Relaxed structures from a DFT study of these cases:
- a Si dangling bond (backed by two N and one O) with added O near the interface of SiO2 on Si3N4
- a Si dangling bond (backed by two N and one O) near the interface of SiO2 on Si3N4

They can include metastable forms and reference structures, such as a clean host or a free molecule. Learned potentials proposed many of the starting structures, and made any amorphous part.

A periodic cell (H10N81O76Si97, charge +1), relaxed in r2SCAN:
264
Lattice="11.3 0 0 0 11.3 0 0.0291 0.0511 25.4063" pbc="T T T"
O 6.304 10.13 0.127
Si 6.875 8.613 0.226
N 1.803 6.459 0.329
Si 3.211 9.72 0.289
O 8.986 5.883 0.379
N 10.723 7.845 0.42
O 10.521 10.537 0.356
Si 9.616 2.218 0.594
O 5 5.927 0.794
N 4.188 8.357 0.804
O 11.052 2.936 0.931
N 1.678 9.25 0.87
Si 1.126 2.019 1.02
Si 6.12 4.791 1.069
N 3.776 11.135 1.083
N 8.32 3.079 1.282
Si 3.473 3.815 1.308
Si 5.511 10.908 1.258
Si 10.016 6.601 1.39
N 6.259 1.035 1.601
O 2.532 2.537 1.656
N 5.082 3.506 1.724
N 9.269 0.844 1.846
N 6.632 7.961 1.83
Si 1.538 6.121 1.945
Si 10.635 11.111 1.883
Si 7.774 1.584 2.036
N 11.213 5.503 1.998
N 0.683 0.879 2.204
N 2.726 4.955 2.333
N 7.106 5.265 2.435
Si 5.029 8.403 2.355
Si 1.316 9.176 2.562
Si 5.522 2.152 2.713
Si 8.041 3.872 2.768
N 5.203 10.047 2.784
Si 7.402 6.908 2.927
N 9.153 7.081 2.911
H 10.285 9.045 2.942
N 11.001 9.762 2.877
Si 3.758 11.019 2.873
N 1.491 7.53 3.068
N 7.085 2.53 3.398
Si 10.983 4.614 3.439
H 3.64 6.865 3.453
N 2.392 10.172 3.503
N 4.307 1.26 3.628
N 0.876 3.425 3.747
N 9.481 3.862 3.731
N 4.416 7.469 3.682
Si 0.718 1.693 3.798
Si 2.388 4.237 3.841
H 9.714 1.843 4.045
N 10.46 1.281 4.425
Si 9.677 6.731 4.544
N 11.17 5.992 4.649
N 6.841 7.306 4.594
N 2.424 5.661 4.734
Si 1.353 6.914 4.71
N 1.954 1.135 4.895
N 3.433 3.514 4.995
Si 3.525 1.851 5.098
Si 1.894 10.709 5.077
H 7.407 2.43 5.19
N 8.497 5.548 5.221
Si 5.239 7.166 5.151
Si 9.035 3.964 5.432
N 0.325 10.404 5.659
Si 10.276 0.299 5.756
N 9.266 7.798 5.851
N 8.053 2.681 5.953
Si 3.302 4.97 5.962
N 4.864 5.652 6.036
Si 7.801 6.853 5.964
N 1.849 7.699 6.204
N 3.069 10.141 6.233
H 10.911 4.912 6.312
N 8.916 10.691 6.283
H 5.547 10.645 6.429
N 10.218 4.231 6.617
N 5.062 8.246 6.551
N 4.176 1.524 6.681
Si 3.342 8.523 6.783
Si 9.297 9.095 6.907
Si 4.278 11.125 6.973
N 10.749 0.866 7.278
N 2.267 5.167 7.371
N 7.002 6.554 7.426
Si 0.37 10.641 7.362
Si 7.453 2.48 7.547
Si 5.791 5.264 7.454
N 6.055 3.538 7.649
Si 1.815 6.796 7.734
N 7.695 9.164 7.753
Si 7.976 10.903 7.762
N 6.789 0.867 7.921
Si 6.333 8.134 7.883
N 10.761 9.304 7.952
Si 4.662 2.544 8.088
N 1.626 0.211 8.151
N 0.562 3.168 8.278
Si 10.229 3.805 8.251
N 3.166 7.69 8.317
Si 0.52 1.492 8.412
N 8.912 2.723 8.504
Si 1.954 4.074 8.641
N 4.21 10.84 8.7
N 3.248 3.081 8.878
N 4.892 5.541 8.861
N 0.576 6.959 8.935
Si 5.654 0.371 9.247
N 8.877 11.187 9.198
Si 0.235 8.614 9.306
Si 2.594 10.972 9.444
Si 4.29 7.016 9.458
N 5.608 8.15 9.477
Si 9.384 1.489 9.615
N 10.196 4.889 9.569
H 5.245 4.974 9.626
N 5.087 1.862 9.71
N 1.696 9.544 9.867
N 11.078 1.288 9.968
H 9.342 4.879 10.11
N 1.688 4.83 10.168
Si 0.232 5.755 10.207
N 6.467 10.647 10.295
Si 3.56 2.302 10.429
N 2.402 1 10.67
Si 8.046 11.186 10.696
N 10.895 8.696 10.89
Si 5.856 9.147 10.864
N 8.421 1.593 11.003
N 3.84 6.5 11.039
H 8.78 7.071 11.038
Si 0.638 0.87 11.391
Si 2.909 5.024 11.366
Si 1.168 9.216 11.476
N 3.664 3.485 11.712
N 11.147 6.264 11.834
Si 9.953 7.559 11.776
O 7.038 8.751 11.936
N 4.451 9.189 11.914
N 8.7 10.763 12.243
Si 3.754 7.648 12.33
N 0.943 10.684 12.277
N 2.021 8.012 12.398
Si 9.073 1.178 12.517
N 10.777 1.611 12.598
O 2.204 5.413 12.785
O 5.606 4.756 12.919
Si 1.131 6.618 12.946
Si 7.429 9.945 13.021
N 6.081 11.075 13.034
Si 4.535 3.553 13.263
N 9.607 8.18 13.328
Si 4.601 10.261 13.328
H 10.194 8.981 13.542
O 3.252 11.149 13.524
O 5.413 2.254 13.588
O 8.04 1.636 13.702
N 4.649 7.061 13.751
Si 1.693 10.758 13.814
Si 6.012 5.974 13.913
O 7.457 6.769 13.887
Si 6.5 1.15 13.977
Si 0.117 1.908 14.142
O 1.225 3.073 14.16
O 0.814 6.889 14.519
Si 8.411 7.952 14.537
O 0.886 0.564 14.628
O 3.61 3.765 14.617
O 1.521 9.423 14.671
N 7.56 9.451 14.664
N 4.835 9.553 14.902
O 10.271 2.238 15.205
O 6.202 5.165 15.314
Si 4.508 7.921 15.251
Si 2.254 3.294 15.415
O 6.37 0.532 15.485
Si 1.519 8.023 15.469
Si 6.271 10.191 15.656
O 3.039 7.618 15.83
O 9.127 7.778 15.968
O 2.432 1.87 16.224
O 5.635 7.402 16.321
O 1.518 4.36 16.441
Si 6.338 5.971 16.712
Si 10.241 2.014 16.806
O 10.505 5.795 16.82
O 0.803 8.248 16.886
O 8.746 1.561 17.136
O 0.086 0.975 17.248
Si 9.312 6.797 17.243
O 7.831 6.109 17.328
O 6.139 9.946 17.257
Si 1.692 0.905 17.363
Si 0.214 4.674 17.408
O 1.967 10.581 17.466
O 10.584 3.374 17.575
O 5.476 5.129 17.742
Si 1.212 9.268 18.1
O 4.692 2.788 18.349
Si 7.976 1.778 18.536
O 7.287 3.248 18.59
Si 5.824 10.768 18.632
O 6.825 0.701 18.682
O 2.262 1.589 18.719
Si 5.809 3.903 18.73
O 9.68 7.516 18.66
O 11.089 9.723 18.732
O 4.367 0.158 18.762
O 0.618 5.131 18.889
Si 3.83 1.65 19.119
O 2.096 8.414 19.185
Si 9.981 8.859 19.546
O 9.06 1.448 19.677
O 8.556 9.577 19.771
O 6.029 9.843 19.951
O 5.733 4.613 20.173
O 3.845 6.574 20.194
Si 0.743 4.991 20.496
Si 2.514 7.481 20.467
O 3.936 2.129 20.657
O 1.843 3.822 20.718
O 1.326 6.457 20.933
Si 7.375 9.854 20.863
Si 4.839 5.617 21.07
O 10.613 8.762 21.051
Si 8.966 1.007 21.237
O 10.654 4.582 21.278
Si 3.14 3.254 21.497
O 7.663 11.338 21.493
O 10.237 0.081 21.61
O 2.894 8.471 21.708
O 8.941 2.467 21.939
O 3.987 4.56 21.966
O 5.8 6.536 21.968
O 7.284 8.717 22.021
Si 10.834 9.98 22.134
Si 10.04 3.553 22.429
O 1.116 10.277 22.375
O 2.681 2.459 22.805
O 11.304 2.677 22.901
Si 6.82 7.399 22.862
Si 2.187 9.212 22.945
O 8.095 6.481 23.283
O 10.133 9.452 23.494
Si 1.395 2.917 23.634
O 9.362 4.332 23.692
O 1.442 4.601 23.741
O 1.282 8.139 23.776
O 3.677 6.538 23.989
O 3.222 9.824 24.054
Si 8.339 5.344 24.424
N 6.113 7.773 24.387
O 9.42 1.576 24.617
Si 2.54 5.487 24.551
O 1.486 1.872 24.876
O 6.924 4.749 25.019
Si 4.703 7.155 25.114
Si 9.959 9.255 25.074
O 3.37 4.236 25.172
Si 1.075 7.973 25.361
O 8.449 8.861 25.369

A periodic cell (H10N81O76Si97, charge -1), relaxed in r2SCAN:
264
Lattice="11.3 0 0 0 11.3 0 0.0291 0.0511 25.4063" pbc="T T T"
O 6.278 10.158 0.175
Si 6.821 8.626 0.268
Si 3.16 9.753 0.321
N 1.764 6.474 0.36
N 10.682 7.838 0.44
O 10.421 10.554 0.365
O 8.915 5.873 0.489
Si 9.583 2.263 0.829
N 4.144 8.402 0.836
O 4.875 5.983 0.896
N 1.621 9.271 0.884
Si 1.075 2.036 1.01
O 11.015 2.989 1.06
N 3.728 11.165 1.107
Si 5.996 4.856 1.197
Si 3.401 3.822 1.31
Si 5.462 10.927 1.302
N 8.241 3.108 1.364
Si 9.97 6.618 1.449
N 6.203 1.063 1.646
O 2.496 2.514 1.615
N 4.998 3.534 1.786
N 9.206 0.871 1.909
N 6.586 7.978 1.866
Si 10.565 11.113 1.904
N 11.165 5.514 2.031
Si 1.484 6.131 1.973
Si 7.707 1.602 2.132
N 0.628 0.879 2.188
N 2.649 4.94 2.346
Si 4.984 8.431 2.394
N 7.021 5.3 2.525
Si 1.258 9.187 2.581
Si 5.449 2.174 2.758
N 5.16 10.071 2.824
Si 7.964 3.909 2.861
N 9.115 7.117 2.944
N 10.941 9.767 2.886
Si 3.705 11.026 2.895
Si 7.358 6.949 2.993
H 10.229 9.05 2.986
N 1.442 7.54 3.091
N 6.999 2.557 3.469
Si 10.943 4.602 3.467
H 3.599 6.887 3.5
N 2.338 10.179 3.518
N 4.242 1.268 3.649
N 4.372 7.496 3.718
Si 0.675 1.683 3.818
N 0.843 3.414 3.767
N 9.448 3.845 3.764
Si 2.344 4.237 3.868
H 9.687 1.823 4.094
N 10.441 1.266 4.462
Si 9.631 6.707 4.569
N 6.804 7.397 4.626
N 2.395 5.668 4.745
N 11.134 5.981 4.667
Si 1.312 6.913 4.737
N 1.912 1.129 4.916
N 3.396 3.516 5.015
Si 3.475 1.853 5.122
Si 1.858 10.701 5.106
H 7.397 2.447 5.232
N 8.409 5.543 5.158
Si 5.217 7.211 5.183
Si 9.011 4.008 5.486
N 0.299 10.385 5.691
Si 10.263 0.294 5.795
N 9.252 7.761 5.888
N 8.058 2.685 5.986
Si 3.283 4.982 5.974
N 4.845 5.659 6.037
Si 7.763 6.84 5.959
N 1.82 7.691 6.23
N 3.048 10.129 6.24
N 8.9 10.665 6.291
H 10.843 4.976 6.394
H 5.536 10.666 6.4
N 5.036 8.27 6.582
N 4.152 1.515 6.687
N 10.16 4.282 6.681
Si 3.323 8.511 6.814
Si 9.277 9.071 6.923
Si 4.267 11.111 6.963
N 10.719 0.84 7.328
N 2.25 5.157 7.384
Si 5.771 5.257 7.448
N 6.978 6.544 7.431
Si 0.339 10.625 7.395
Si 7.455 2.472 7.572
N 6.047 3.528 7.654
Si 1.797 6.779 7.756
N 7.674 9.15 7.769
Si 7.965 10.885 7.764
N 6.78 0.853 7.923
Si 6.303 8.127 7.877
N 10.741 9.277 7.979
Si 4.657 2.531 8.083
N 1.617 0.192 8.16
N 0.568 3.139 8.297
Si 10.235 3.777 8.273
N 3.138 7.671 8.339
Si 0.515 1.476 8.432
N 8.908 2.7 8.539
Si 1.94 4.048 8.643
N 4.206 10.821 8.692
N 3.248 3.067 8.873
N 4.874 5.522 8.861
N 0.558 6.935 8.963
Si 5.648 0.35 9.239
N 8.861 11.161 9.204
Si 0.228 8.594 9.325
Si 2.588 10.95 9.444
Si 4.273 6.999 9.454
N 5.59 8.132 9.479
Si 9.391 1.452 9.626
N 10.207 4.836 9.62
H 5.238 4.961 9.624
N 5.086 1.841 9.703
N 1.689 9.531 9.882
N 11.078 1.249 9.999
N 1.697 4.811 10.18
H 9.352 4.829 10.157
Si 0.233 5.721 10.23
N 6.451 10.63 10.304
Si 3.561 2.284 10.412
N 2.412 0.98 10.676
Si 8.036 11.159 10.694
N 10.902 8.677 10.916
Si 5.845 9.125 10.857
N 8.426 1.556 11.023
N 3.851 6.48 11.045
H 8.797 7.042 11.057
Si 0.65 0.842 11.403
Si 2.92 5.008 11.364
Si 1.18 9.195 11.487
N 3.708 3.481 11.677
Si 9.971 7.532 11.791
N 11.158 6.236 11.862
O 7.024 8.707 11.929
N 4.444 9.173 11.917
N 8.703 10.708 12.23
Si 3.764 7.624 12.33
N 0.973 10.66 12.3
N 2.034 7.983 12.401
Si 9.094 1.115 12.52
N 10.776 1.549 12.63
O 2.222 5.387 12.795
O 5.688 4.744 12.874
Si 1.149 6.594 12.957
Si 7.436 9.895 13.009
N 6.097 11.033 13.036
Si 4.622 3.527 13.182
N 9.62 8.162 13.338
Si 4.602 10.243 13.323
O 5.512 2.234 13.489
H 10.195 8.975 13.538
O 3.273 11.16 13.544
O 8.098 1.56 13.741
N 4.68 7.029 13.739
Si 1.717 10.735 13.835
Si 6.043 5.946 13.904
O 7.489 6.738 13.902
Si 6.539 1.111 13.959
O 1.358 2.91 13.998
Si 0.149 1.857 14.155
O 3.713 3.705 14.535
O 0.838 6.883 14.529
Si 8.433 7.929 14.551
O 0.855 0.486 14.677
O 1.612 9.386 14.675
N 7.57 9.422 14.658
N 4.841 9.519 14.886
Si 4.544 7.884 15.242
O 10.404 2.337 15.271
Si 2.329 3.254 15.273
O 6.204 5.126 15.306
O 6.371 0.516 15.471
Si 1.573 7.994 15.482
Si 6.273 10.169 15.626
O 3.086 7.559 15.834
O 9.15 7.756 15.975
O 1.6 4.43 16.118
O 2.446 1.885 16.189
O 5.692 7.376 16.297
O 10.537 5.725 16.713
Si 6.377 5.936 16.701
Si 10.406 2.128 16.888
O 0.871 8.243 16.898
Si 9.373 6.72 17.21
O 6.124 9.924 17.216
O 0.12 0.94 17.27
Si 1.731 0.902 17.332
O 8.899 1.777 17.277
Si 0.454 4.783 17.255
O 7.883 6.042 17.283
O 2.018 10.584 17.404
O 10.988 3.412 17.632
O 5.514 5.141 17.767
Si 1.312 9.273 18.097
O 4.69 2.794 18.345
O 1.189 5.454 18.49
O 6.972 0.613 18.6
Si 8.018 1.818 18.62
O 9.775 7.449 18.6
Si 5.883 10.748 18.599
O 2.307 1.547 18.695
O 7.251 3.234 18.661
O 4.466 0.189 18.818
Si 5.789 3.91 18.764
O 11.19 9.644 18.797
Si 3.851 1.659 19.141
O 2.334 8.549 19.139
Si 10.056 8.739 19.546
O 8.596 9.419 19.742
O 6.051 9.703 19.832
O 8.978 1.519 19.874
Si 0.812 5.207 20.111
O 5.681 4.575 20.218
O 4.044 6.708 20.24
O 1.891 3.967 20.428
O 10.637 4.958 20.442
Si 2.679 7.59 20.43
O 3.892 2.166 20.669
O 1.493 6.583 20.776
Si 7.362 9.639 20.781
Si 4.826 5.592 21.132
O 10.618 8.668 21.08
Si 8.825 0.823 21.317
Si 2.996 3.333 21.375
O 7.567 11.105 21.447
O 10.156 11.27 21.642
O 2.967 8.566 21.724
O 3.872 4.58 21.971
O 7.238 8.535 21.957
O 5.813 6.344 22.143
Si 10.809 9.885 22.15
O 8.575 2.031 22.35
O 1.074 10.251 22.389
O 2.376 2.531 22.622
O 11.051 2.812 22.884
Si 6.799 7.315 22.939
Si 2.186 9.223 22.959
Si 9.541 2.731 23.41
O 8.092 6.475 23.436
O 10.104 9.397 23.522
Si 1.189 3.028 23.555
O 1.346 4.675 23.757
O 1.288 8.139 23.792
O 9.036 4.164 23.898
O 3.632 6.56 24.024
O 3.18 9.87 24.086
N 6.059 7.784 24.429
Si 8.203 5.335 24.58
Si 2.482 5.509 24.561
O 9.513 1.777 24.729
O 1.321 1.999 24.828
O 6.763 4.813 25.144
Si 9.909 9.236 25.105
O 3.315 4.253 25.173
Si 4.638 7.183 25.164
Si 1.039 7.984 25.376
O 8.395 8.854 25.386

A periodic cell (H10N81O76Si97, charge -1), relaxed in r2SCAN:
264
Lattice="11.3 0 0 0 11.3 0 0.0291 0.0511 25.4063" pbc="T T T"
O 6.302 10.166 0.157
N 1.772 6.458 0.325
Si 6.861 8.634 0.253
Si 3.204 9.722 0.308
O 10.483 10.596 0.312
O 9.003 5.911 0.355
N 10.704 7.866 0.43
O 11.116 2.953 0.722
Si 9.631 2.373 0.771
O 5.01 5.916 0.774
N 4.186 8.364 0.812
N 1.661 9.261 0.86
Si 1.187 1.998 1.013
Si 7.808 1.408 1.137
Si 6.157 4.787 1.083
N 3.749 11.146 1.079
Si 3.514 3.829 1.307
Si 5.477 10.928 1.294
N 8.229 3.141 1.37
Si 9.998 6.61 1.422
N 6.258 1.067 1.577
O 2.557 2.556 1.651
N 5.114 3.489 1.659
N 6.628 7.982 1.838
Si 10.591 11.166 1.865
N 9.289 0.946 1.952
N 11.196 5.49 1.995
Si 1.519 6.117 1.953
N 0.659 0.925 2.197
N 2.734 4.967 2.319
N 7.119 5.295 2.421
Si 5.029 8.427 2.379
Si 1.281 9.196 2.561
Si 5.613 2.205 2.785
N 10.972 9.798 2.834
N 5.184 10.071 2.8
Si 7.913 3.799 2.922
Si 7.39 6.904 2.947
N 9.149 7.11 2.911
H 10.251 9.092 2.947
Si 3.733 11.042 2.883
N 1.461 7.542 3.058
Si 10.946 4.605 3.456
H 3.635 6.879 3.464
N 2.362 10.189 3.497
N 4.305 1.269 3.602
N 6.832 2.794 3.716
N 0.876 3.438 3.718
N 9.47 3.841 3.74
N 4.397 7.5 3.694
H 9.693 1.454 3.798
Si 0.693 1.714 3.827
Si 2.383 4.247 3.831
N 10.459 1.308 4.459
Si 9.649 6.699 4.548
N 11.161 5.993 4.642
N 6.829 7.362 4.591
N 2.418 5.675 4.72
Si 1.335 6.917 4.709
N 1.952 1.148 4.897
N 3.412 3.522 4.991
Si 3.537 1.86 5.077
Si 1.881 10.721 5.086
H 7.396 2.519 5.162
N 8.457 5.529 5.162
Si 5.245 7.201 5.157
Si 9.049 3.968 5.457
N 0.325 10.392 5.677
Si 10.277 0.314 5.771
Si 3.302 4.981 5.949
Si 7.786 6.822 5.935
N 9.262 7.772 5.859
N 8.085 2.671 5.979
N 4.855 5.667 6.031
N 1.848 7.697 6.206
N 3.071 10.143 6.224
H 10.906 4.942 6.349
N 8.922 10.677 6.278
H 5.557 10.674 6.409
N 10.22 4.255 6.641
N 5.062 8.275 6.555
N 4.172 1.532 6.678
Si 3.35 8.522 6.784
Si 9.289 9.078 6.894
Si 4.283 11.13 6.953
N 10.743 0.852 7.306
N 2.271 5.163 7.37
Si 5.788 5.263 7.434
N 6.996 6.551 7.414
Si 0.357 10.633 7.372
Si 7.478 2.486 7.538
N 6.065 3.54 7.659
Si 1.823 6.79 7.731
Si 7.982 10.897 7.745
N 7.692 9.163 7.758
N 6.798 0.865 7.928
Si 6.324 8.136 7.85
N 10.756 9.288 7.963
Si 4.679 2.543 8.077
N 1.631 0.195 8.155
Si 10.26 3.786 8.239
N 0.595 3.145 8.302
N 3.16 7.688 8.321
Si 0.532 1.483 8.412
N 8.929 2.719 8.529
Si 1.963 4.058 8.631
N 4.221 10.837 8.691
N 3.273 3.085 8.886
N 4.894 5.537 8.855
N 0.586 6.95 8.948
Si 5.667 0.367 9.233
N 8.878 11.17 9.194
Si 0.241 8.604 9.303
Si 4.29 7.014 9.437
Si 2.605 10.957 9.433
N 5.609 8.146 9.469
Si 9.404 1.469 9.6
N 10.223 4.858 9.586
H 5.27 4.981 9.615
N 5.101 1.852 9.715
N 1.702 9.54 9.881
N 11.088 1.257 9.981
H 9.372 4.823 10.127
N 1.711 4.828 10.17
Si 0.247 5.736 10.202
N 6.465 10.648 10.311
Si 3.574 2.291 10.416
N 2.421 0.984 10.679
Si 8.053 11.177 10.679
Si 5.86 9.138 10.843
N 10.903 8.684 10.899
N 8.436 1.577 11.001
N 3.859 6.497 11.04
H 8.792 7.048 11.053
Si 0.658 0.857 11.375
Si 2.927 5.02 11.353
Si 1.173 9.21 11.473
N 3.675 3.475 11.717
N 11.165 6.246 11.845
Si 9.975 7.539 11.772
O 7.029 8.736 11.941
N 4.459 9.183 11.92
N 8.704 10.746 12.24
Si 3.76 7.642 12.319
N 0.947 10.673 12.291
N 2.032 8.011 12.416
Si 9.084 1.16 12.503
N 10.784 1.591 12.609
O 2.233 5.41 12.789
O 5.62 4.745 12.931
Si 1.149 6.607 12.94
Si 7.43 9.938 13.004
N 6.084 11.069 13.047
Si 4.538 3.542 13.253
N 9.626 8.163 13.331
Si 4.604 10.252 13.321
H 10.184 8.992 13.514
O 3.259 11.138 13.545
O 5.424 2.253 13.61
O 8.054 1.622 13.703
N 4.662 7.056 13.756
Si 1.696 10.747 13.813
Si 6.018 5.968 13.913
O 7.47 6.755 13.903
Si 6.513 1.145 13.974
Si 0.122 1.89 14.14
O 1.22 3.069 14.177
O 0.835 6.869 14.525
Si 8.424 7.95 14.527
O 0.905 0.56 14.646
O 3.617 3.753 14.624
O 1.519 9.423 14.695
N 7.571 9.445 14.656
N 4.845 9.55 14.907
O 10.282 2.222 15.217
Si 4.52 7.92 15.247
O 6.203 5.164 15.323
Si 2.261 3.289 15.415
O 6.388 0.531 15.489
Si 1.531 8.011 15.464
Si 6.286 10.188 15.639
O 3.052 7.619 15.838
O 9.127 7.777 15.972
O 2.441 1.868 16.238
O 5.639 7.404 16.334
O 1.527 4.352 16.456
Si 6.34 5.974 16.713
Si 10.254 2.004 16.812
O 10.503 5.782 16.817
O 0.818 8.226 16.89
O 8.759 1.555 17.152
Si 9.313 6.791 17.237
O 0.095 0.966 17.269
O 7.834 6.103 17.333
O 6.169 9.947 17.25
Si 1.703 0.893 17.365
Si 0.216 4.668 17.41
O 1.974 10.568 17.475
O 10.591 3.365 17.583
O 5.481 5.135 17.752
Si 1.221 9.249 18.1
O 4.701 2.79 18.348
Si 7.986 1.783 18.546
O 7.292 3.251 18.593
Si 5.844 10.765 18.619
O 4.386 0.157 18.745
O 6.838 0.704 18.696
O 2.276 1.571 18.725
Si 5.814 3.909 18.736
O 9.684 7.504 18.659
O 11.096 9.707 18.728
O 0.595 5.134 18.896
Si 3.845 1.644 19.115
O 2.099 8.398 19.193
Si 9.987 8.846 19.546
O 9.066 1.47 19.694
O 8.564 9.571 19.765
O 6.039 9.839 19.939
O 5.741 4.614 20.181
O 3.844 6.559 20.205
Si 0.754 4.973 20.5
Si 2.515 7.47 20.483
O 3.959 2.12 20.652
O 1.873 3.817 20.671
O 1.326 6.441 20.94
Si 7.38 9.841 20.861
O 10.617 8.741 21.047
Si 4.846 5.613 21.089
Si 8.978 0.991 21.245
O 10.688 4.525 21.299
Si 3.147 3.243 21.488
O 7.67 11.329 21.486
O 10.246 0.057 21.601
O 2.892 8.46 21.717
O 8.967 2.426 21.992
O 3.996 4.541 21.969
O 5.801 6.54 21.975
O 7.282 8.708 22.01
Si 10.842 9.954 22.141
O 1.123 10.26 22.36
Si 10.052 3.537 22.473
O 2.646 2.434 22.761
Si 6.819 7.403 22.887
O 11.271 2.642 23.03
Si 2.188 9.199 22.965
O 8.103 6.484 23.267
O 10.13 9.446 23.49
Si 1.417 2.909 23.669
O 9.352 4.328 23.7
O 1.457 4.596 23.708
O 1.265 8.136 23.777
O 3.668 6.549 23.996
O 3.221 9.819 24.057
Si 8.333 5.359 24.436
N 6.105 7.8 24.39
Si 2.53 5.497 24.563
O 1.576 1.825 24.871
O 6.915 4.776 24.984
O 8.692 1.587 25.06
Si 4.703 7.158 25.135
Si 9.95 9.272 25.088
O 3.341 4.232 25.163
O 8.426 8.896 25.332
Si 1.056 7.981 25.374
